Relaxed crystal structures

SiO2 (P6222), relaxed in r2SCAN:
{"group": "P6_222", "cell": {"a": 5.059, "c": 5.539}, "sites": [["Si", "3c", 0.5, 0, 0], ["O", "6j", 0.208, 0.416, 0.5]]}
